Relaxed point defects in PtSiS (P213)

Each is one defect in a periodic cell, named by the atoms that it adds and removes. Nearby atoms may have rearranged, and its site needn't be the most stable one. Unless it was free, the lattice is the bulk crystal's, which may come from another functional.

Pt in place of one Si atom (Pt17S16Si15, charge -4), loosely relaxed in r2SCAN+rVV10:
48
Lattice="5.7921 -5.7921 -5.7921 5.7921 5.7921 -5.7921 5.7921 -5.7921 5.7921" pbc="T T T"
Pt 11.531 -2.792 -8.756
Pt 8.65 -0.068 -8.629
Si 9.313 -2.266 -8.018
S 12.262 -2.223 -6.453
Si 8.075 -5.142 -6.374
S 6.464 -2.217 -6.409
Si 8.071 0.645 -6.422
Pt 8.781 -2.95 -5.803
Pt 5.861 -5.71 -5.739
Pt 11.663 -5.721 -5.738
Pt 5.846 0.077 -5.739
Si 5.208 -3.506 -5.152
Si 11.018 -3.504 -5.158
S 9.353 -6.432 -5.127
S 9.312 -0.625 -5.12
S 13.972 -3.607 -3.55
S 8.008 2.361 -3.575
Si 6.424 -6.357 -3.516
Si 12.214 -6.422 -3.515
Si 6.426 -0.597 -3.517
Si 12.206 -0.645 -3.511
S 8.105 -3.461 -3.45
Pt 11.784 -2.887 -3.041
Pt 5.757 -2.82 -2.953
Pt 11.512 -8.637 -2.917
Pt 8.556 0.144 -2.905
Pt 8.626 -5.808 -2.822
Pt 2.833 -0.055 -2.789
Si 9.31 -8.015 -2.265
S 10.948 -5.095 -2.278
Si 3.559 -2.271 -2.256
S 5.144 -5.118 -2.228
S 10.901 0.648 -2.244
S 5.123 0.681 -2.25
Pt 9.484 -2.172 -2.127
S 12.225 -2.23 -0.673
Si 8.073 0.625 -0.665
Si 8.077 -5.152 -0.579
S 6.476 -2.269 -0.6
Pt 8.785 -8.755 -0.059
Pt 2.954 -2.931 -0.051
Pt 5.856 -5.725 0.075
Pt 8.7 -3.025 0.181
Si 10.939 -3.505 0.615
S 9.349 -0.686 0.612
S 9.355 -6.471 0.663
Si 5.169 -3.507 0.652
S 8.005 -3.57 2.389

Pt in place of one Si atom (Pt17S16Si15, charge +1, atomic moments summing to 0.8 μB), loosely relaxed in r2SCAN+rVV10:
48
Lattice="5.7921 -5.7921 -5.7921 5.7921 5.7921 -5.7921 5.7921 -5.7921 5.7921" pbc="T T T"
Pt 11.568 -2.828 -8.706
Pt 8.649 -0.024 -8.632
Si 9.348 -2.235 -8.051
Si 8.08 -5.159 -6.401
Si 13.867 -5.125 -6.39
S 6.472 -2.216 -6.428
S 12.274 -2.205 -6.426
Si 8.081 0.636 -6.407
S 6.466 3.575 -6.404
Pt 8.76 -2.936 -5.845
Pt 5.862 -5.723 -5.726
Pt 11.659 -5.725 -5.725
Pt 5.862 0.074 -5.734
Si 5.188 -3.508 -5.165
Si 11.005 -3.51 -5.173
S 9.365 -6.438 -5.116
S 15.158 -6.427 -5.147
S 9.367 -0.641 -5.136
Si 5.209 2.276 -5.118
S 7.933 -3.58 -3.625
Si 6.427 -6.39 -3.503
Si 12.223 -6.4 -3.509
S 13.857 -3.516 -3.529
Si 6.383 -0.582 -3.523
S 8.033 2.242 -3.515
Pt 11.675 -2.839 -2.971
Pt 11.552 -8.624 -2.928
Pt 5.731 -2.819 -2.94
Pt 8.589 0.063 -2.856
Pt 8.648 -5.823 -2.818
Pt 2.873 -0.027 -2.825
Pt 9.275 -2.353 -2.313
Si 9.348 -8.035 -2.234
S 5.141 -5.104 -2.232
S 10.949 -5.11 -2.233
Si 3.529 -2.239 -2.225
S 5.139 0.696 -2.222
Si 8.074 -5.179 -0.576
S 6.479 -2.22 -0.617
Pt 8.766 -8.716 -0.029
Pt 2.963 -2.942 -0.015
Pt 5.859 -5.72 0.07
Pt 8.757 -2.989 0.099
Si 5.19 -3.504 0.643
S 9.375 -6.448 0.668
Si 6.459 -6.387 2.277
S 8.07 -3.539 2.281
S 5.147 -5.132 3.558

Pt in place of one Si atom (Pt17S16Si15, charge -1, atomic moments summing to 2.4 μB), loosely relaxed in r2SCAN+rVV10:
48
Lattice="5.7921 -5.7921 -5.7921 5.7921 5.7921 -5.7921 5.7921 -5.7921 5.7921" pbc="T T T"
Pt 11.548 -2.81 -8.728
Pt 8.657 -0.045 -8.63
Si 9.327 -2.256 -8.03
Si 8.079 -5.152 -6.39
Si 13.866 -5.143 -6.418
S 6.47 -2.22 -6.419
S 12.271 -2.212 -6.44
Si 8.083 0.641 -6.411
S 6.455 3.567 -6.433
Pt 8.767 -2.941 -5.82
Pt 5.858 -5.723 -5.73
Pt 11.658 -5.725 -5.726
Pt 5.86 0.072 -5.732
Si 5.2 -3.508 -5.152
Si 11.009 -3.506 -5.168
S 9.36 -6.437 -5.124
S 9.348 -0.63 -5.129
Si 5.172 2.278 -5.142
S 8.016 -3.563 -3.551
S 8.02 2.319 -3.556
Si 6.426 -6.381 -3.508
Si 12.221 -6.408 -3.505
S 13.918 -3.563 -3.544
Si 6.415 -0.581 -3.51
Pt 11.707 -2.865 -3.01
Pt 11.535 -8.627 -2.92
Pt 5.761 -2.818 -2.936
Pt 8.578 0.114 -2.869
Pt 8.643 -5.822 -2.823
Pt 2.856 -0.04 -2.813
Si 9.325 -8.029 -2.253
Si 3.55 -2.256 -2.25
S 5.145 -5.108 -2.233
S 10.95 -5.106 -2.25
Pt 9.346 -2.253 -2.246
S 5.132 0.689 -2.232
Si 8.079 -5.166 -0.581
S 6.472 -2.235 -0.608
Pt 8.777 -8.733 -0.038
Pt 2.958 -2.929 -0.037
Pt 5.858 -5.721 0.069
Pt 8.72 -3.01 0.124
Si 5.179 -3.503 0.647
S 9.353 -0.66 0.644
S 9.368 -6.457 0.667
Si 6.44 -6.414 2.275
S 8.026 -3.556 2.344
S 5.13 -5.129 3.55

Pt in place of one Si atom (Pt17S16Si15, charge -3, atomic moments summing to 0.8 μB), loosely relaxed in r2SCAN+rVV10:
48
Lattice="5.7921 -5.7921 -5.7921 5.7921 5.7921 -5.7921 5.7921 -5.7921 5.7921" pbc="T T T"
Pt 11.534 -2.798 -8.742
Pt 8.656 -0.063 -8.631
Si 9.313 -2.271 -8.028
Si 8.071 -5.151 -6.383
Si 13.851 -5.151 -6.425
S 6.47 -2.224 -6.421
S 12.262 -2.227 -6.436
Si 8.081 0.64 -6.414
S 6.466 3.553 -6.447
Pt 8.765 -2.956 -5.816
Pt 5.86 -5.717 -5.732
Pt 11.655 -5.73 -5.724
Pt 5.853 0.074 -5.727
Si 5.208 -3.508 -5.155
Si 5.166 2.287 -5.16
S 9.357 -6.435 -5.128
Si 11.01 -3.514 -5.146
S 9.321 -0.632 -5.116
S 8.014 2.363 -3.57
Si 6.429 -6.369 -3.51
Si 12.221 -6.423 -3.505
S 13.969 -3.592 -3.548
S 8.075 -3.49 -3.506
Si 12.208 -0.665 -3.502
Si 6.398 -0.581 -3.503
Pt 11.759 -2.929 -2.997
Pt 5.761 -2.816 -2.952
Pt 11.522 -8.638 -2.917
Pt 8.507 0.169 -2.87
Pt 8.638 -5.804 -2.828
Pt 2.831 -0.054 -2.8
Si 9.318 -8.015 -2.258
S 10.951 -5.114 -2.251
Si 3.563 -2.268 -2.255
Pt 9.445 -2.13 -2.256
S 5.15 -5.115 -2.226
S 10.893 0.635 -2.239
S 5.106 0.692 -2.233
Si 8.083 -5.141 -0.585
S 6.483 -2.26 -0.601
Pt 8.785 -8.741 -0.049
Pt 2.966 -2.931 -0.048
Pt 5.861 -5.73 0.08
Pt 8.739 -2.991 0.122
S 9.356 -0.671 0.622
S 9.36 -6.46 0.662
Si 5.181 -3.511 0.652
S 8.007 -3.572 2.344

Si in place of one Pt atom (Pt15S16Si17, charge +2), loosely relaxed in r2SCAN+rVV10:
48
Lattice="5.7921 -5.7921 -5.7921 5.7921 5.7921 -5.7921 5.7921 -5.7921 5.7921" pbc="T T T"
Si 12.201 -0.698 -9.226
Si 9.301 -2.291 -8.075
S 10.921 0.652 -8.054
S 12.209 -2.255 -6.444
Si 8.079 0.612 -6.437
S 6.446 3.537 -6.446
Pt 14.446 -2.94 -5.88
Pt 11.643 -5.763 -5.75
Pt 8.748 -2.965 -5.846
Pt 5.851 0.061 -5.76
Pt 8.74 2.832 -5.845
Si 5.993 5.588 -5.746
Si 10.957 -3.557 -5.166
S 9.343 -0.675 -5.16
S 8.01 -3.58 -3.557
S 8.015 2.211 -3.561
Si 12.211 -6.435 -3.539
S 13.8 -3.579 -3.548
Si 6.432 -0.598 -3.525
Si 12.178 -0.634 -3.519
Pt 11.517 -2.859 -2.958
Pt 8.622 -5.856 -2.858
Pt 14.442 -5.86 -2.865
Pt 5.735 -2.83 -2.946
Pt 8.64 -0.066 -2.854
Pt 5.719 2.901 -2.932
Si 9.281 -8.075 -2.308
S 10.91 -5.154 -2.266
Si 3.491 -2.284 -2.266
Si 9.296 -2.292 -2.293
S 5.118 0.628 -2.252
S 10.899 0.62 -2.199
S 12.273 -8.046 -0.692
Si 8.029 -5.161 -0.659
S 6.438 -2.253 -0.656
Si 2.363 0.63 -0.69
Si 8.058 0.601 -0.65
Pt 8.735 -2.956 -0.07
Pt 5.826 -5.749 0.053
S 9.317 -6.436 0.645
Si 5.162 -3.545 0.627
Si 10.924 -3.537 0.643
S 3.548 -0.673 0.632
S 9.4 -0.646 0.604
Si 10.799 -8.749 0.693
S 8.012 -3.569 2.235
Pt 5.726 -2.868 2.845
Pt 8.632 -5.864 2.912

Si in place of one Pt atom (Pt15S16Si17, charge +4), loosely relaxed in r2SCAN+rVV10:
48
Lattice="5.7921 -5.7921 -5.7921 5.7921 5.7921 -5.7921 5.7921 -5.7921 5.7921" pbc="T T T"
Si 12.252 -0.729 -8.882
Si 9.285 -2.278 -8.091
S 10.873 0.692 -8.038
S 6.477 -2.248 -6.469
S 12.248 -2.255 -6.433
Si 8.056 0.632 -6.433
Pt 14.495 -2.955 -5.862
Pt 8.758 -2.945 -5.845
Pt 5.841 0.058 -5.76
Pt 11.637 -5.751 -5.744
S 9.336 -0.675 -5.17
Si 10.973 -3.542 -5.143
S 8.014 -3.581 -3.564
Si 12.192 -0.673 -3.558
S 8.019 2.217 -3.565
Si 12.2 -6.434 -3.529
S 13.801 -3.58 -3.546
Si 6.424 -0.63 -3.545
Pt 5.716 2.893 -2.95
Pt 14.426 -5.848 -2.863
Pt 11.513 -2.862 -2.944
Pt 5.749 -2.843 -2.938
Pt 8.623 -0.07 -2.875
Pt 8.634 -5.842 -2.836
Si 9.306 -8.085 -2.289
S 10.905 -5.149 -2.254
Si 3.502 -2.296 -2.279
Si 9.281 -2.297 -2.301
S 10.89 0.621 -2.264
S 5.119 0.656 -2.269
S 6.434 -2.242 -0.654
S 12.206 -2.179 -0.652
Si 8.033 0.621 -0.674
Si 2.703 0.677 -0.739
Si 8.044 -5.149 -0.615
Pt 2.94 -2.941 -0.055
Pt 8.722 -2.95 -0.071
Si 11.42 -0.077 -0.148
Pt 5.826 -5.75 0.047
S 9.324 -6.458 0.636
Si 5.158 -3.538 0.624
Si 10.922 -3.527 0.611
S 9.359 -0.68 0.592
Si 10.887 -9.007 0.675
S 3.55 -0.702 0.674
S 8.003 -3.57 2.228
Pt 8.627 -5.875 2.885
Pt 5.734 -2.864 2.851

Si in place of one Pt atom (Pt15S16Si17, charge +3, atomic moments summing to 0.6 μB), loosely relaxed in r2SCAN+rVV10:
48
Lattice="5.7921 -5.7921 -5.7921 5.7921 5.7921 -5.7921 5.7921 -5.7921 5.7921" pbc="T T T"
Si 12.207 -0.676 -9.163
Si 9.295 -2.267 -8.094
S 10.893 0.661 -8.034
S 6.463 -2.254 -6.45
S 12.232 -2.236 -6.443
Si 8.05 0.632 -6.426
Pt 8.768 -2.948 -5.85
Pt 14.497 -2.949 -5.861
Pt 5.836 0.056 -5.76
Pt 8.729 2.85 -5.848
Si 17.16 -5.862 -5.681
Pt 11.636 -5.749 -5.737
S 9.33 -0.675 -5.157
Si 10.998 -3.523 -5.138
S 8.012 -3.577 -3.569
Si 6.424 -0.654 -3.551
S 8.017 2.221 -3.559
Si 12.187 -6.432 -3.514
S 13.794 -3.576 -3.545
Si 12.183 -0.649 -3.536
Pt 5.722 2.922 -2.951
Pt 8.623 -5.845 -2.853
Pt 14.416 -5.845 -2.853
Pt 5.738 -2.857 -2.947
Pt 11.515 -2.846 -2.932
Pt 8.626 -0.068 -2.864
Si 9.294 -8.076 -2.285
S 10.895 -5.142 -2.252
Si 3.506 -2.305 -2.29
Si 9.28 -2.295 -2.292
S 5.136 0.667 -2.276
S 10.914 0.625 -2.217
Si 2.886 0.692 -0.796
S 6.425 -2.247 -0.652
Si 8.026 0.639 -0.669
Si 8.031 -5.166 -0.637
S 12.204 -2.139 -0.65
Pt 8.713 -2.961 -0.07
Pt 5.819 -5.751 0.053
Si 10.902 -9.167 0.645
S 9.323 -6.463 0.609
Si 5.158 -3.545 0.633
Si 10.935 -3.517 0.611
S 9.293 -0.686 0.62
S 3.551 -0.711 0.674
S 8.005 -3.57 2.231
Pt 8.643 -5.882 2.855
Pt 5.729 -2.866 2.862

Si in place of one S atom (Pt16S15Si17, charge -1, atomic moments summing to 0.6 μB), loosely relaxed in r2SCAN+rVV10:
48
Lattice="5.7921 -5.7921 -5.7921 5.7921 5.7921 -5.7921 5.7921 -5.7921 5.7921" pbc="T T T"
Pt 11.548 -2.829 -8.745
Si 9.325 -2.246 -8.123
Si 8.063 -5.168 -6.405
S 12.245 -2.239 -6.43
Si 8.07 0.624 -6.415
S 6.459 3.551 -6.438
Pt 5.844 -5.746 -5.756
Pt 8.731 -2.961 -5.847
Pt 8.738 2.839 -5.824
Pt 11.639 -5.737 -5.746
Pt 5.854 0.052 -5.744
Si 5.208 -3.528 -5.18
Si 10.946 -3.521 -5.153
S 9.351 -0.675 -5.155
Si 5.181 2.269 -5.169
Si 7.971 -3.637 -3.566
Si 6.428 -6.382 -3.526
Si 12.195 -6.414 -3.526
S 13.829 -3.547 -3.533
Si 6.436 -0.645 -3.529
S 8.029 2.226 -3.538
Pt 5.735 -2.843 -2.986
Pt 8.629 -5.839 -2.856
Pt 14.419 -5.828 -2.855
Pt 11.553 -2.838 -2.943
Pt 8.646 -0.044 -2.843
Si 9.314 -8.078 -2.264
S 5.118 -5.113 -2.261
S 10.911 -5.124 -2.258
Si 9.306 -2.278 -2.297
S 5.141 0.653 -2.26
Si 3.494 -2.258 -2.24
S 12.249 -8.024 -0.671
Si 8.076 -5.161 -0.654
S 6.457 -2.241 -0.668
Si 8.072 0.621 -0.63
Pt 8.764 -8.765 -0.051
Pt 5.854 -5.733 0.041
Pt 8.758 -2.957 -0.04
S 9.349 -6.455 0.639
Si 5.176 -3.516 0.616
S 3.553 -0.667 0.647
S 9.347 -0.661 0.64
S 8.046 -3.542 2.248
Si 6.417 -6.415 2.265
Pt 5.746 -2.851 2.837
Pt 8.627 -5.841 2.95
S 5.133 -5.129 3.532

S in place of one Pt atom (Pt15S17Si16, charge +4), loosely relaxed in r2SCAN+rVV10:
48
Lattice="5.7921 -5.7921 -5.7921 5.7921 5.7921 -5.7921 5.7921 -5.7921 5.7921" pbc="T T T"
S 11.303 0.157 -11.156
Si 12.17 -0.673 -9.106
Si 9.284 -2.281 -8.09
S 10.877 0.677 -7.996
S 6.518 3.46 -6.48
S 12.217 -2.236 -6.446
Si 8.032 0.589 -6.407
Pt 8.741 -2.969 -5.851
Pt 14.471 -2.919 -5.871
Pt 5.819 -0.005 -5.756
Pt 8.743 2.8 -5.847
Pt 11.651 -5.755 -5.747
S 9.332 -0.696 -5.157
S 15.094 -6.405 -5.111
Si 10.982 -3.533 -5.148
S 8.013 -3.568 -3.572
S 13.799 -3.578 -3.554
S 8.005 2.217 -3.57
Si 12.189 -6.431 -3.515
Si 6.423 -0.659 -3.547
Si 12.184 -0.657 -3.539
Pt 5.717 2.921 -2.957
Pt 8.612 -5.838 -2.885
Pt 14.42 -5.845 -2.851
Pt 5.735 -2.852 -2.93
Pt 11.528 -2.869 -2.941
Pt 8.641 -0.06 -2.876
S 10.885 0.695 -2.414
Si 9.284 -8.068 -2.297
S 10.879 -5.169 -2.262
Si 3.502 -2.306 -2.282
Si 9.317 -2.289 -2.3
S 5.138 0.673 -2.283
Si 2.897 0.672 -0.804
S 12.234 -8.106 -0.661
Si 8.045 -5.153 -0.656
S 6.46 -2.233 -0.657
Si 8.031 0.685 -0.696
Pt 8.76 -2.939 -0.077
Pt 5.849 -5.763 0.035
S 9.316 -6.451 0.606
Si 5.205 -3.563 0.591
Si 10.988 -3.539 0.578
Si 10.828 -9.155 0.675
S 3.564 -0.732 0.664
S 8.009 -3.571 2.216
Pt 5.721 -2.865 2.838
Pt 8.642 -5.885 2.853

S in place of one Pt atom (Pt15S17Si16, charge +3, atomic moments summing to 0.7 μB), loosely relaxed in r2SCAN+rVV10:
48
Lattice="5.7921 -5.7921 -5.7921 5.7921 5.7921 -5.7921 5.7921 -5.7921 5.7921" pbc="T T T"
S 11.334 0.177 -11.113
Si 12.158 -0.66 -9.105
Si 9.286 -2.28 -8.092
S 10.875 0.679 -7.985
S 12.225 -2.235 -6.451
S 6.507 3.474 -6.487
Si 8.028 0.586 -6.416
Pt 8.753 -2.973 -5.854
Pt 14.478 -2.927 -5.875
Pt 8.736 2.795 -5.86
Pt 5.818 -0.004 -5.752
Pt 11.658 -5.752 -5.748
Si 10.989 -3.53 -5.152
S 9.333 -0.7 -5.164
S 15.112 -6.411 -5.114
S 8.012 -3.566 -3.568
S 13.796 -3.58 -3.561
S 8.006 2.216 -3.578
Si 12.186 -6.441 -3.518
Si 6.418 -0.655 -3.548
Si 12.17 -0.648 -3.528
Pt 5.72 2.925 -2.961
Pt 8.607 -5.838 -2.879
Pt 14.415 -5.849 -2.851
Pt 11.527 -2.871 -2.946
Pt 5.729 -2.841 -2.925
Pt 8.631 -0.066 -2.885
S 10.885 0.682 -2.386
Si 9.292 -8.074 -2.309
S 10.881 -5.17 -2.265
Si 3.493 -2.307 -2.287
Si 9.319 -2.282 -2.3
S 5.14 0.677 -2.283
Si 2.887 0.669 -0.808
S 12.235 -8.125 -0.657
S 6.466 -2.235 -0.654
Si 8.045 0.674 -0.702
Si 8.039 -5.149 -0.648
Pt 8.765 -2.937 -0.078
Pt 5.842 -5.759 0.043
S 9.312 -6.454 0.602
Si 5.184 -3.552 0.603
Si 10.998 -3.539 0.569
Si 10.834 -9.155 0.693
S 3.556 -0.731 0.659
S 8.012 -3.571 2.213
Pt 8.636 -5.886 2.849
Pt 5.726 -2.868 2.823

Si in place of one S atom (Pt36S35Si37, charge -2), relaxed in r2SCAN+rVV10:
108
Lattice="0 -5.7921 -11.5842 -11.5842 0 5.7921 -5.7921 11.5842 0" pbc="T T T"
S -3.553 -3.554 -9.338
Si -5.176 -0.621 -9.315
S -3.543 2.235 -9.341
Si -5.154 5.208 -9.313
Pt -5.85 -2.837 -8.762
Pt -5.834 2.964 -8.746
Pt -2.967 -0.063 -8.635
Pt -8.745 5.744 -8.633
Si -8.058 -2.255 -8.08
Si -8.056 3.528 -8.071
S -6.453 -5.132 -8.029
Si -2.282 -2.271 -8.049
S -6.45 0.652 -8.034
S -6.456 6.458 -8.039
S -10.919 -2.249 -6.462
S -5.133 3.553 -6.452
Si -9.311 -5.156 -6.38
S -5.159 -2.252 -6.437
Si -9.301 0.613 -6.421
Si -3.523 0.615 -6.418
S -10.933 3.55 -6.446
Si -9.321 6.422 -6.411
Pt -8.63 2.842 -5.851
Pt -8.639 -2.964 -5.846
Pt -2.865 -2.947 -5.834
Pt -14.422 2.838 -5.836
Pt -11.537 -5.746 -5.746
Pt -11.522 0.045 -5.738
Pt -5.746 0.051 -5.733
Pt -11.543 5.848 -5.729
Pt -5.737 5.857 -5.749
Si -12.167 -3.52 -5.155
Si -12.201 2.264 -5.162
Si -6.41 2.277 -5.173
Si -6.421 8.077 -5.18
Si -6.455 -3.518 -5.133
S -13.828 -0.666 -5.133
S -8.047 -0.677 -5.129
S -2.25 -0.664 -5.142
S -13.839 5.124 -5.124
S -8.042 5.136 -5.143
Si -9.401 -3.618 -3.612
S -9.323 2.246 -3.565
Si -10.925 -0.663 -3.522
Si -5.172 -0.625 -3.515
S -3.548 2.241 -3.534
Si -10.974 5.164 -3.512
Si -5.166 5.176 -3.531
S -9.335 8.021 -3.531
Pt -11.633 -2.847 -2.964
Pt -5.838 2.957 -2.951
Pt -5.844 8.743 -2.952
Pt -5.824 -2.831 -2.931
Pt -11.626 2.928 -2.947
Pt -2.948 -0.054 -2.844
Pt -8.721 -0.036 -2.835
Pt -14.543 5.737 -2.846
Pt -8.742 5.737 -2.845
Si -8.078 -2.288 -2.286
S -12.225 0.631 -2.254
Si -13.838 3.503 -2.265
Si -8.063 3.517 -2.283
Si -8.063 9.309 -2.276
S -6.436 0.663 -2.239
S -6.445 6.446 -2.246
S -12.253 6.458 -2.246
S -10.917 -2.251 -0.674
S -10.937 3.546 -0.662
S -5.135 3.557 -0.66
Si -15.099 6.446 -0.657
S -5.135 9.339 -0.658
Si -9.304 0.618 -0.627
Si -3.511 0.628 -0.62
Si -9.315 6.421 -0.626
Si -3.511 6.411 -0.619
S -10.923 9.348 -0.646
Pt -14.422 2.822 -0.051
Pt -8.638 2.839 -0.061
Pt -8.63 8.639 -0.051
Pt -11.525 0.045 0.045
Pt -2.823 2.839 -0.045
Pt -11.536 5.85 0.048
Pt -5.74 5.849 0.048
Pt -14.415 8.648 -0.028
Pt -5.737 0.059 0.053
Si -12.207 2.262 0.617
Si -6.414 2.28 0.615
S -13.839 5.141 0.642
S -8.042 5.141 0.645
Si -12.21 8.072 0.624
Si -6.409 8.072 0.626
S -8.034 -0.65 0.66
S -8.042 10.927 0.655
S -9.34 2.244 2.226
S -9.344 8.056 2.24
Si -10.958 -0.621 2.269
Si -10.96 5.172 2.264
S -15.138 8.032 2.26
Si -10.967 10.969 2.277
Pt -11.631 2.949 2.833
Pt -11.638 8.748 2.845
Pt -14.529 5.738 2.946
Pt -8.739 5.749 2.925
Pt -8.742 -0.049 2.959
S -12.235 0.652 3.545
Si -13.848 3.516 3.522
Si -13.859 9.314 3.528
S -12.235 6.441 3.552
